Relaxed surfaces of Sc10Pb4C3 (I4/mmm)

Miller indices refer to the conventional cell with roughly a = 4.5 Å, c = 33.4 Å. A slab's termination, or an adsorbate's site, needn't be the most stable one. Unless it was free, the lattice is the bulk crystal's, which may come from another functional.

A (001) slab (3 C, 4 Pb and 10 Sc atoms), relaxed in r2SCAN:
17
Lattice="4.5232 0 0 0 4.5232 0 0 0 28.5986" pbc="T T F"
Sc 0 0 7.518
Pb 2.262 2.262 7.498
C 0 0 9.725
Sc 2.262 0 9.73
Sc 0 2.262 9.73
Sc 0 0 12.025
Pb 2.262 2.262 12.023
C 0 0 14.299
Sc 2.262 0 14.299
Sc 0 2.262 14.299
Sc 0 0 16.574
Pb 2.262 2.262 16.576
C 0 0 18.873
Sc 2.262 0 18.868
Sc 0 2.262 18.868
Sc 0 0 21.08
Pb 2.262 2.262 21.1

A (100) slab (15 C, 20 Pb and 50 Sc atoms), relaxed in r2SCAN:
85
Lattice="4.5232 0 0 0 33.1931 0 0 0 23.9464" pbc="T T F"
Sc 2.262 14.332 7.311
Sc 0 16.597 7.292
Sc 2.262 18.861 7.311
Sc 0 12.132 7.386
Sc 0 21.061 7.386
Sc 0 0 7.479
Pb 2.262 2.253 7.478
Sc 0 4.584 7.465
Pb 2.262 6.738 7.517
C 2.262 11.954 7.475
C 2.262 16.597 7.45
C 2.262 21.239 7.475
Pb 2.262 26.455 7.517
Sc 0 28.609 7.465
Pb 2.262 30.94 7.478
Sc 2.262 9.74 7.814
Sc 2.262 23.453 7.814
Sc 2.262 16.597 9.65
C 0 0 9.694
Sc 2.262 0 9.689
Sc 0 2.298 9.679
C 0 4.574 9.69
Sc 2.262 4.592 9.665
Sc 0 6.88 9.703
Sc 2.262 12.164 9.704
Pb 0 14.367 9.667
Pb 0 18.826 9.667
Sc 2.262 21.029 9.704
Sc 0 26.313 9.703
C 0 28.619 9.69
Sc 2.262 28.602 9.665
Sc 0 30.895 9.679
Pb 0 9.973 9.767
Pb 0 23.22 9.767
Sc 0 0 11.973
Pb 2.262 2.276 11.973
Sc 0 4.587 11.973
Pb 2.262 6.729 11.973
Sc 2.262 9.808 11.973
Sc 0 12.126 11.973
C 2.262 12.093 11.973
Sc 2.262 14.358 11.973
Sc 0 16.597 11.973
C 2.262 16.597 11.973
Sc 2.262 18.835 11.973
Sc 0 21.068 11.973
C 2.262 21.1 11.973
Sc 2.262 23.385 11.973
Pb 2.262 26.464 11.973
Sc 0 28.607 11.973
Pb 2.262 30.918 11.973
Sc 0 6.88 14.244
Pb 0 9.973 14.179
Sc 2.262 12.164 14.242
Sc 2.262 21.029 14.242
Pb 0 23.22 14.179
Sc 0 26.313 14.244
C 0 0 14.253
Sc 2.262 0 14.257
Sc 0 2.298 14.268
C 0 4.574 14.256
Sc 2.262 4.592 14.282
Pb 0 14.367 14.28
Sc 2.262 16.597 14.297
Pb 0 18.826 14.28
C 0 28.619 14.256
Sc 2.262 28.602 14.282
Sc 0 30.895 14.268
Sc 2.262 9.74 16.133
Sc 2.262 23.453 16.133
Pb 2.262 6.738 16.429
Pb 2.262 26.455 16.429
Sc 0 0 16.468
Pb 2.262 2.253 16.469
Sc 0 4.584 16.481
C 2.262 11.954 16.472
C 2.262 16.597 16.496
C 2.262 21.239 16.472
Sc 0 28.609 16.481
Pb 2.262 30.94 16.469
Sc 0 12.132 16.561
Sc 2.262 14.332 16.635
Sc 2.262 18.861 16.635
Sc 0 21.061 16.561
Sc 0 16.597 16.654

A (110) slab (12 C, 16 Pb and 40 Sc atoms), relaxed in r2SCAN:
68
Lattice="6.3967 0 0 -3.1984 16.5966 0 0 0 27.6935" pbc="T T F"
Sc 1.68 0 7.668
Sc 1.728 4.479 7.722
Sc -1.47 12.117 7.722
C 0.101 0 9.036
Sc -0.085 2.272 8.952
C 0.105 4.591 9.034
C 3.304 12.005 9.034
Sc 3.113 14.324 8.952
Pb 3.151 2.237 9.068
Pb 3.131 6.726 9.07
Pb -0.068 9.871 9.07
Pb -0.048 14.36 9.068
Sc -0.035 6.843 9.239
Sc 3.163 9.753 9.239
Sc 4.693 0 10.466
Sc 4.69 4.53 10.467
Sc 1.492 12.066 10.467
Sc 1.543 0 10.726
Sc 1.542 4.528 10.747
Sc -1.656 12.069 10.747
Pb 0.002 2.259 12.23
C 3.219 4.556 12.246
Sc 3.201 6.846 12.241
Sc 0.003 9.75 12.241
C 0.021 12.041 12.246
Pb 3.2 14.338 12.23
C 3.224 0 12.252
Sc 3.221 2.272 12.257
Pb -0.007 6.695 12.287
Pb 3.192 9.902 12.287
Sc 0.022 14.325 12.257
Sc 4.872 0 13.782
Sc 4.861 4.545 13.783
Sc 1.663 12.051 13.783
Sc 1.674 0 13.912
Sc 1.663 4.545 13.911
Sc -1.536 12.051 13.911
C 0.025 0 15.441
Sc 0.022 2.272 15.437
C 0.021 4.556 15.448
Pb 3.192 6.695 15.406
Pb -0.007 9.902 15.406
C 3.219 12.041 15.448
Sc 3.221 14.325 15.437
Pb 3.2 2.259 15.463
Sc 0.003 6.846 15.452
Sc 3.201 9.75 15.452
Pb 0.002 14.338 15.463
Sc 4.741 4.528 16.946
Sc 1.542 12.069 16.946
Sc 4.741 0 16.968
Sc 1.495 0 17.228
Sc 1.492 4.53 17.226
Sc -1.706 12.066 17.226
Sc 3.163 6.843 18.455
Sc -0.035 9.753 18.455
Pb -0.048 2.237 18.626
Pb -0.068 6.726 18.623
Pb 3.131 9.871 18.623
Pb 3.151 14.36 18.626
C 3.299 0 18.658
Sc 3.113 2.272 18.742
C 3.304 4.591 18.66
C 0.105 12.005 18.66
Sc -0.085 14.324 18.742
Sc 4.879 0 20.026
Sc 4.927 4.479 19.972
Sc 1.728 12.117 19.972

A (101) slab (9 C, 12 Pb and 30 Sc atoms), relaxed in r2SCAN with the first 19 atoms held:
51
Lattice="4.5232 0 0 -2.2616 16.7499 0 0 0 27.9353" pbc="T T F"
Sc 0 6.176 11.522
Pb 0 9.185 11.932
Sc 2.262 11.319 12.223
Pb 0 13.584 12.531
Sc 2.262 15.834 12.838
Pb 2.262 1.334 13.144
Sc 0 3.598 13.453
Pb 2.262 5.733 13.744
Sc 2.262 8.742 14.154
Sc 0 11.014 14.464
C 2.262 11.002 14.462
Sc 2.262 13.272 14.771
Sc 0 15.528 15.079
C 2.262 15.528 15.079
Sc 0 1.035 15.386
C 0 3.305 15.696
Sc 2.262 3.293 15.694
Sc 0 5.565 16.003
Pb 0 8.574 16.414
Pb 0 9.893 7.508
Sc 2.262 11.948 7.762
Pb 0 14.215 8.102
Sc 2.262 16.435 8.384
Pb 2.262 1.903 8.698
Sc 0 4.213 8.991
Pb 2.262 6.29 9.363
Sc 2.262 9.322 9.62
Sc 0 11.616 9.967
C 2.262 11.647 9.992
Sc 2.262 13.876 10.273
Sc 0 16.142 10.581
C 2.262 16.144 10.587
Sc 0 1.656 10.874
C 0 3.89 11.211
Sc 2.262 3.913 11.178
Sc 2.262 10.754 16.724
Pb 0 12.975 17.044
Sc 2.262 15.208 17.357
Pb 2.262 0.696 17.65
Sc 0 2.898 17.917
Pb 2.262 5.104 18.238
Sc 2.262 8.205 18.506
C 2.262 10.369 18.923
Sc 0 10.426 19.066
Sc 2.262 12.643 19.366
C 2.262 14.913 19.54
Sc 0 14.884 19.688
Sc 0 0.372 19.977
Sc 2.262 2.573 20.237
C 0 2.72 20.16
Sc 0 4.851 20.251

A (211) slab (18 C, 24 Pb and 60 Sc atoms), relaxed in r2SCAN with the first 38 atoms held:
102
Lattice="10.1141 0 0 3.0342 16.6273 0 0 0 27.7469" pbc="T T F"
Pb 12.137 14.545 11.626
Sc 7.08 12.264 11.765
Pb 2.023 10.114 11.896
Sc 2.023 7.083 12.081
C 2.023 4.806 12.22
Sc 7.08 4.794 12.221
Sc 2.023 2.519 12.359
C 2.023 0.246 12.498
Sc 7.08 0.246 12.498
Sc 5.057 14.601 12.636
C 5.057 12.313 12.776
Sc 10.114 12.326 12.775
Sc 5.057 10.037 12.914
Pb 5.057 7.006 13.099
Sc 10.114 4.855 13.23
Pb 5.057 2.574 13.369
Sc 10.114 0.308 13.507
Pb 8.091 14.668 13.645
Sc 3.034 12.387 13.784
Pb 8.091 10.237 13.915
Sc 8.091 7.206 14.1
Sc 3.034 4.917 14.24
C 8.091 4.929 14.239
Sc 8.091 2.642 14.378
Sc 3.034 0.369 14.517
C 8.091 0.369 14.517
Sc 11.126 14.724 14.655
Sc 6.068 12.449 14.794
C 11.126 12.436 14.795
Sc 11.126 10.16 14.933
Pb 11.126 7.129 15.118
Sc 6.068 4.978 15.249
Pb 1.011 2.697 15.388
Sc 6.068 0.431 15.526
Pb 4.046 14.791 15.664
Sc 9.103 12.51 15.803
Pb 4.046 10.36 15.935
Sc 4.046 7.329 16.119
Sc 4.996 16.601 7.621
Pb 10.055 9.816 7.998
Sc 10.098 2.432 8.308
C 10.005 4.632 8.328
Sc 10.379 6.82 8.268
C 0.074 0.029 8.446
Sc 8.156 16.62 8.529
Sc 3.037 14.234 8.583
Sc 8.05 11.913 8.799
Sc 3.008 9.932 8.873
C 2.963 12.122 8.885
Pb 3.063 2.279 9.218
Sc 8.076 4.624 9.21
Pb 3.071 6.826 9.181
Sc 8.143 0.087 9.414
Pb 6.102 14.44 9.49
Sc 11.067 12.104 9.619
Pb 6.056 9.98 9.964
Sc 1.106 4.654 10.123
Sc 6.069 2.457 10.249
Sc 5.934 6.989 10.21
C 6.115 4.717 10.257
C 6.071 0.13 10.439
Sc 0.994 0.117 10.501
Sc 9.098 14.464 10.604
Sc 4.106 12.201 10.684
C 9.062 12.209 10.73
Sc 9.082 9.85 10.929
Sc 4.039 4.714 11.064
Pb 9.074 6.846 11.107
Pb 9.103 2.441 11.339
Sc 4.042 0.188 11.479
Sc 9.1 4.978 16.27
C 4.056 5.053 16.266
Sc 4.058 2.76 16.423
C 4.088 0.49 16.562
Sc 9.027 0.476 16.638
Sc 7.079 14.833 16.66
C 7.065 12.54 16.823
Sc 12.149 12.643 16.762
Sc 7.076 10.264 16.891
Sc 1.998 5.052 17.208
Pb 7.081 7.185 17.269
Pb 7.067 2.844 17.494
Sc 2.05 0.529 17.667
Pb 10.11 14.896 17.766
Sc 5.024 12.68 17.936
Sc 10.155 7.45 18.011
Pb 10.001 10.517 18.074
C 10.119 5.129 18.31
Sc 4.903 5.156 18.282
C 10.167 0.551 18.403
Sc 5.011 0.591 18.564
Sc 10.103 2.719 18.588
Sc 2.872 10.315 18.644
C 2.916 12.552 18.83
Sc 7.964 12.739 18.787
Sc 3.079 15.105 18.868
Pb 2.95 7.365 19.072
Sc 8.264 5.228 19.308
Pb 3.009 2.938 19.365
Pb 6.124 14.99 19.603
Sc 11.178 12.742 19.682
Sc 1.225 5.242 20.136

A (213) slab (18 C, 24 Pb and 60 Sc atoms), relaxed in r2SCAN with the first 38 atoms held:
102
Lattice="10.1141 0 0 -1.0114 16.8716 0 0 0 26.6636" pbc="T T F"
Pb 9.103 7.147 11.218
Sc 7.08 12.572 11.254
Sc 1.011 0.364 11.43
C 6.068 0.364 11.43
Sc 4.046 5.028 11.605
Pb 2.023 10.453 11.642
Sc 5.057 14.996 11.839
Pb 9.103 2.78 12.016
Sc 2.023 7.465 12.188
Sc 0 12.754 12.249
C 5.057 12.741 12.251
Sc 4.046 0.546 12.425
C 2.023 5.222 12.598
Sc 7.08 5.209 12.6
Sc 5.057 10.498 12.661
Pb 8.091 15.183 12.833
Sc 2.023 2.967 13.01
Pb 5.057 7.51 13.208
Sc 3.034 12.935 13.244
C 2.023 0.728 13.42
Sc 7.08 0.728 13.42
Sc 0 5.391 13.595
Pb 8.091 10.816 13.631
Sc 1.011 15.359 13.829
Pb 5.057 3.143 14.006
Sc 8.091 7.829 14.178
C 1.011 13.105 14.241
Sc 6.068 13.117 14.239
Sc 0 0.909 14.414
Sc 3.034 5.573 14.59
C 8.091 5.586 14.588
Sc 1.011 10.862 14.651
Pb 4.046 15.547 14.823
Sc 8.091 3.331 15
Pb 1.011 7.874 15.197
Sc 9.103 13.299 15.234
Sc 3.034 1.091 15.409
C 8.091 1.091 15.409
Sc 3.415 14.038 7.535
Sc 7.895 16.577 7.607
Sc 1.887 4.236 7.698
C 2.923 16.001 7.746
Pb -0.053 9.791 7.774
Pb 7.167 2.14 8.071
Sc 8.061 11.955 8.348
Sc 1.058 16.57 8.312
C 2.99 12.037 8.394
Sc 0.234 6.95 8.521
C 0.108 4.638 8.632
Sc 3.013 9.95 8.64
Sc 5.195 4.431 8.655
Pb 6.152 14.454 8.876
Sc -0.029 2.274 8.997
Pb 3.179 6.703 9.057
Sc 0.998 12.277 9.107
Sc 4.127 16.865 9.169
C 10.069 0.02 9.395
Sc 8.138 4.681 9.542
Pb 6.076 10.102 9.737
Sc 9.059 14.643 9.87
Pb 3.039 2.391 9.951
Sc 6.048 7.15 10.248
Sc 4.111 12.412 10.173
C 9.084 12.403 10.242
Sc 8.072 0.212 10.462
C 6.084 4.849 10.58
Sc 1.03 4.831 10.654
Sc 9.119 10.125 10.691
Pb 2.002 14.837 10.847
Sc 6.072 2.597 11.011
Sc 6.09 5.768 15.591
Pb 4.068 11.215 15.59
Sc 7.058 15.711 15.798
Pb 1.01 3.483 16.053
Sc 4.069 8.228 16.128
Sc 2.023 13.519 16.181
C 7.075 13.464 16.244
Sc 6.08 1.268 16.58
C 4.097 5.929 16.613
Sc 9.045 5.968 16.614
Sc 7.112 11.186 16.571
Pb -0.008 15.926 16.851
Sc 4.11 3.679 17.092
Pb 7.103 8.256 17.089
Sc 5.041 13.663 17.316
C 3.944 1.417 17.371
Sc 9.003 1.401 17.466
Sc 2.093 6.129 17.69
Pb -0.117 11.621 17.763
Sc 3.137 16.089 17.923
Pb 7.093 3.874 17.984
Sc 0.05 8.424 18.172
C 2.943 13.712 18.209
Sc 7.989 13.895 18.166
Sc 2.829 11.409 18.304
Sc 2.115 1.592 18.422
C 0.065 6.283 18.419
Sc 5.154 6.438 18.482
Pb 6.107 16.178 18.707
Sc -0.119 4.327 19.019
Pb 3.104 8.57 19.061
Sc 1.147 14.135 19.118

A (102) slab (15 C, 20 Pb and 50 Sc atoms), relaxed in r2SCAN with the first 48 atoms held:
85
Lattice="4.5232 0 0 0 34.4038 0 0 0 29.3755" pbc="T T F"
Sc 0 24.227 11.814
Pb 0 7.16 11.851
Sc 2.262 16.425 12.032
Pb 2.262 33.621 12.03
Sc 2.262 9.238 12.417
C 0 26.428 12.414
Sc 2.262 26.44 12.417
Sc 0 1.422 12.631
Sc 0 18.624 12.631
C 2.262 18.636 12.634
Pb 0 11.443 13.018
Sc 0 28.639 13.016
Pb 2.262 3.501 13.197
Sc 2.262 20.837 13.234
Sc 2.262 13.634 13.615
C 0 30.836 13.615
Sc 2.262 30.836 13.615
Sc 2.262 6.431 13.996
Pb 2.262 23.767 14.033
Pb 0 15.825 14.212
Sc 0 33.033 14.214
Sc 0 8.643 14.599
C 2.262 8.631 14.596
Sc 0 25.845 14.599
C 0 0.84 14.816
Sc 2.262 0.828 14.813
Sc 2.262 18.03 14.813
Sc 2.262 10.842 15.198
Pb 2.262 28.05 15.2
Sc 0 3.04 15.416
Pb 0 20.108 15.38
Sc 0 13.039 15.797
C 2.262 13.039 15.797
Sc 0 30.241 15.797
Pb 0 5.97 16.215
Sc 0 23.038 16.178
Sc 2.262 15.236 16.396
Pb 2.262 32.432 16.394
Sc 2.262 8.049 16.781
C 0 25.238 16.778
Sc 2.262 25.251 16.781
Sc 0 0.233 16.995
Sc 0 17.435 16.995
C 2.262 17.447 16.998
Pb 0 10.253 17.382
Sc 0 27.449 17.38
Pb 2.262 2.312 17.562
Sc 2.262 19.647 17.598
Sc 0 25.594 7.694
Sc 2.262 27.789 8.026
C 0 27.662 8.088
Sc 0 29.935 8.556
Sc 2.262 32.104 9.149
C 0 32.056 9.289
Pb 2.262 24.935 9.638
Sc 0 34.274 9.77
Sc 2.262 7.645 9.874
C 2.262 9.751 10.225
Sc 0 9.921 10.173
Sc 2.262 2.019 10.337
Sc 0 27.13 10.273
C 0 2.06 10.486
Sc 2.262 12.065 10.766
Pb 2.262 29.283 10.828
Sc 0 4.152 11.174
Sc 0 14.238 11.341
Sc 0 31.46 11.408
C 2.262 14.204 11.477
Sc 2.262 12.447 17.946
C 0 29.631 17.98
Sc 2.262 29.638 17.989
Pb 2.262 22.642 18.297
Pb 0 14.625 18.52
Sc 0 31.826 18.601
Sc 0 24.657 18.933
Sc 2.262 16.83 19.149
C 0 33.995 19.163
Sc 2.262 34.004 19.179
Pb 2.262 26.895 19.51
Pb 0 18.862 19.653
Sc 0 1.765 19.774
Sc 0 29.042 20.125
Pb 2.262 31.203 20.702
Sc 0 33.426 21.339
Pb 2.262 1.089 21.796

A (112) slab (12 C, 16 Pb and 40 Sc atoms), relaxed in r2SCAN with the first 26 atoms held:
68
Lattice="6.3967 0 0 0 16.9019 0 0 0 27.4624" pbc="T T F"
Sc 1.599 15.389 11.453
Sc 4.798 15.389 11.453
Sc 3.198 8.361 11.727
Pb 0 8.497 11.753
C 3.198 10.6 12.159
Sc 1.599 2.961 12.315
Sc 4.798 2.961 12.315
Pb 0 12.856 12.593
Sc 3.198 12.85 12.592
C 3.198 15.086 13.023
Pb 0 0.414 13.453
Sc 3.198 0.42 13.454
Sc 1.599 10.31 13.731
Sc 4.798 10.31 13.731
C 3.198 2.67 13.888
Pb 0 4.773 14.293
Sc 3.198 4.91 14.319
Sc 1.599 14.784 14.593
Sc 4.798 14.784 14.593
Sc 0 7.755 14.868
Pb 3.198 7.892 14.894
C 0 9.995 15.299
Sc 1.599 2.356 15.456
Sc 4.798 2.356 15.456
Sc 0 12.245 15.733
Pb 3.198 12.251 15.734
Sc 4.693 11.562 7.673
C 3.204 4.256 8.006
Pb 0.017 5.974 8.145
Sc 3.21 6.234 8.296
Sc 4.902 16.016 8.379
Sc 1.468 16.098 8.359
Pb 3.233 9.205 8.614
Sc 0.003 8.875 8.742
Sc 1.587 3.496 8.978
Sc 4.824 3.494 8.968
C 6.272 11.212 8.982
Sc 0.045 13.435 9.378
Pb 3.204 13.591 9.373
C 0.009 15.695 9.898
Pb 3.201 0.996 10.247
Sc 6.393 1.04 10.393
Sc 1.668 10.96 10.439
Sc 4.831 10.905 10.65
C 0.002 3.223 10.774
Sc 0.004 5.477 11.139
Pb 3.202 5.341 11.263
C 0.006 14.485 16.135
Sc 0.005 16.719 16.579
Pb 3.206 16.717 16.626
Sc 1.643 9.758 16.8
Sc 4.866 9.71 17.039
C 0.006 2.075 17.069
Sc 0.014 4.361 17.317
Pb 3.207 4.121 17.561
Sc 1.58 14.165 17.805
Sc 4.875 14.151 17.829
Sc 3.196 7.202 17.877
Pb 0.016 7.259 17.971
C 3.043 9.359 18.502
Sc 1.571 1.69 18.598
Sc 4.846 1.696 18.603
Pb 0.055 11.679 18.87
Sc 3.226 11.708 19.023
C 3.219 13.877 19.148
Sc 1.327 9.171 19.699
Pb 0.015 16.21 19.698
Sc 3.215 15.815 19.879

A (112) slab (12 C, 16 Pb and 40 Sc atoms), relaxed in r2SCAN:
68
Lattice="6.3967 0 0 0 16.9019 0 0 0 27.4624" pbc="T T F"
Sc 1.813 0.334 7.73
Pb 3.162 10.361 7.701
Sc 6.371 10.476 7.725
C 6.373 12.458 8.291
Sc 1.499 4.753 8.426
Sc 4.943 4.866 8.391
Sc 6.363 14.621 8.405
Pb 3.13 14.683 8.546
C 0.159 0.006 8.96
Sc 6.358 2.212 9.417
Pb 3.209 2.338 9.423
Sc 4.712 12.19 9.621
Sc 1.611 12.186 9.655
C 6.386 4.481 9.934
Pb 3.192 6.565 10.216
Sc 4.709 16.61 10.379
Sc 0.016 6.737 10.468
Sc 1.544 16.556 10.662
Sc 3.187 9.598 10.805
Pb 6.386 9.717 10.88
C 3.189 11.847 11.314
Sc 1.574 4.14 11.52
Sc 4.776 4.165 11.493
Sc 3.201 14.071 11.716
Pb 6.39 14.086 11.715
C 3.227 16.315 12.149
Pb 0.002 1.619 12.579
Sc 3.21 1.633 12.601
Sc 1.595 11.532 12.827
Sc 4.811 11.536 12.802
C 3.193 3.873 13.061
Pb 6.39 5.963 13.474
Sc 3.188 6.113 13.492
Sc 4.866 16.009 13.667
Sc 1.668 15.979 13.795
Sc 6.386 8.973 13.97
Pb 3.192 9.124 13.989
C 6.391 11.213 14.401
Sc 4.794 3.555 14.636
Sc 1.613 3.55 14.66
Sc 0.012 13.454 14.861
Pb 3.2 13.468 14.883
C 0.029 15.673 15.313
Sc 0.002 1.015 15.746
Pb 3.191 1 15.747
Sc 4.773 10.946 15.943
Sc 1.577 10.921 15.969
C 6.387 3.239 16.149
Pb 3.187 5.37 16.583
Sc 6.385 5.488 16.658
Sc 4.742 15.432 16.8
Sc 3.214 8.349 16.994
Sc 1.511 15.378 17.083
Pb 6.39 8.521 17.247
C 3.187 10.606 17.529
Sc 1.513 2.896 17.841
Sc 4.81 2.901 17.808
Pb 0.011 12.748 18.039
Sc 3.159 12.874 18.045
C 3.357 15.08 18.502
Pb 6.329 0.403 18.916
Sc 4.698 10.333 19.037
Sc 3.165 0.466 19.058
Sc 1.745 10.22 19.071
C 3.175 2.628 19.171
Sc 3.173 4.61 19.738
Sc 5.012 14.752 19.732
Pb 6.36 4.725 19.761

A (213) slab (18 C, 24 Pb and 60 Sc atoms), relaxed in r2SCAN with the first 42 atoms held:
102
Lattice="10.1141 0 0 -1.0114 16.8716 0 0 0 27.4844" pbc="T T F"
Sc 0 8.557 11.43
C 3.034 13.833 11.493
Sc 8.091 13.845 11.491
Sc 2.023 1.637 11.667
C 0 6.313 11.84
Sc 5.057 6.301 11.842
Sc 3.034 11.589 11.903
Pb 6.068 16.275 12.075
Sc 0 4.059 12.252
Pb 3.034 8.602 12.45
Sc 1.011 14.027 12.486
C 0 1.819 12.661
Sc 5.057 1.819 12.661
Sc 8.091 6.483 12.837
Pb 6.068 11.908 12.873
Sc 9.103 16.451 13.071
Pb 3.034 4.235 13.248
Sc 6.068 8.92 13.42
Sc 4.046 14.209 13.481
C 9.103 14.196 13.483
Sc 8.091 2.001 13.656
Sc 1.011 6.665 13.832
C 6.068 6.677 13.83
Sc 9.103 11.953 13.893
Pb 2.023 16.639 14.065
Sc 6.068 4.423 14.242
Pb 9.103 8.966 14.439
Sc 7.08 14.391 14.476
Sc 1.011 2.183 14.651
C 6.068 2.183 14.651
Sc 4.046 6.847 14.827
Pb 2.023 12.271 14.863
Sc 5.057 16.815 15.061
Pb 9.103 4.599 15.238
Sc 2.023 9.284 15.409
Sc 0 14.573 15.471
C 5.057 14.56 15.473
Sc 4.046 2.365 15.646
C 2.023 7.041 15.82
Sc 7.08 7.028 15.822
Sc 5.057 12.317 15.883
Pb 9.103 0.131 16.055
Sc 8.362 7.578 7.657
Sc 9.986 0.666 7.804
C 7.988 5.576 7.995
Sc 8.109 3.387 8.251
Pb 1.041 7.864 8.492
Sc 8.948 13.532 8.52
Sc 3.063 1.086 8.744
C 8.132 1.097 8.678
Sc 6.045 5.705 8.888
Pb 4.059 11.213 9.003
Pb 1.04 3.389 9.123
Sc 6.941 15.727 9.053
Sc 2.128 13.427 9.537
C 7.142 13.504 9.509
Sc 6.088 1.337 9.639
Sc 3.924 8.238 9.555
Sc 9.195 5.836 9.82
C 4.097 5.979 9.897
Sc 6.981 11.274 10.026
Pb 0.048 15.897 10.071
Sc 4.019 3.732 10.173
Pb 7.07 8.232 10.412
Sc 5.037 13.631 10.392
C 4.031 1.445 10.632
Sc 9.104 1.457 10.684
Sc 2.015 6.087 10.712
Pb -0.009 11.578 10.706
Sc 3.068 16.085 11.094
Pb 7.077 3.853 11.257
Sc 2.014 4.782 16.263
Sc 3.037 14.75 16.447
C 2.052 2.554 16.65
Pb 5.049 9.29 16.552
Sc 6.996 2.496 16.779
Sc -0.031 7.159 16.759
Pb 8.097 12.684 16.9
Sc 2.033 0.305 17.026
Pb 5.049 5.008 17.292
Sc 8.153 9.656 17.3
C 1.028 14.908 17.493
Sc 5.945 15.122 17.521
Sc 0.01 2.668 17.794
Sc 2.876 7.371 17.812
C 8.091 7.371 17.844
Sc 1.084 12.64 17.791
Pb 5.011 0.549 18.011
Pb 0.948 9.663 18.312
Sc 8.07 4.971 18.397
C 8.134 2.804 18.526
Sc 9.09 15.233 18.495
Sc 3.005 2.887 18.622
Sc 6.244 7.622 18.817
Pb 3.972 13.064 18.814
Pb 0.969 5.305 19.151
Sc 8.081 0.752 19.338
C 7.111 15.325 19.325
Sc 2.11 15.411 19.334
Sc 9.322 7.714 19.637
Sc 6.81 13.35 19.692
Pb 1.106 0.792 19.94

A (103) slab (9 C, 12 Pb and 30 Sc atoms), relaxed in r2SCAN with the first 32 atoms held:
51
Lattice="4.5232 0 0 -2.2616 17.9298 0 0 0 30.4982" pbc="T T F"
Sc 2.262 4.743 11.637
Sc 0 17.012 11.766
C 2.262 17.024 11.771
Sc 2.262 11.939 12.135
Sc 0 6.866 12.505
C 2.262 6.854 12.5
Sc 0 1.205 12.634
Pb 0 14.041 12.995
Sc 2.262 8.976 13.367
Pb 0 4.016 13.783
Sc 2.262 16.157 13.859
Sc 0 11.083 14.229
C 2.262 11.083 14.229
Sc 2.262 6.01 14.598
Pb 2.262 0.221 14.675
Sc 2.262 13.191 15.09
Pb 0 8.125 15.463
Sc 2.262 3.032 15.824
Sc 0 15.301 15.953
C 2.262 15.312 15.957
Sc 2.262 10.228 16.322
C 2.262 5.143 16.687
Sc 0 5.154 16.691
Sc 2.262 17.423 16.82
Pb 0 12.33 17.181
Sc 2.262 7.264 17.554
Pb 0 2.305 17.97
Sc 2.262 14.445 18.046
Sc 0 9.372 18.415
C 2.262 9.372 18.415
Sc 2.262 4.299 18.785
Pb 0 16.439 18.861
Sc 2.262 6.592 7.717
Sc 0 8.732 8.316
C 2.262 8.598 8.358
Sc 2.262 10.8 9.102
Pb 0 5.706 9.567
Sc 0 12.865 9.971
C 2.262 12.802 10.098
Sc 2.262 7.809 10.462
Sc 2.262 14.961 10.833
Pb 0 9.871 11.278
Sc 2.262 11.466 19.299
Pb 0 6.459 19.597
C 2.262 13.55 20.122
Sc 0 13.555 20.139
Sc 2.262 8.52 20.47
Sc 2.262 15.632 20.989
Pb 0 10.59 21.306
Sc 2.262 12.72 22.211
Pb 0 14.716 22.917
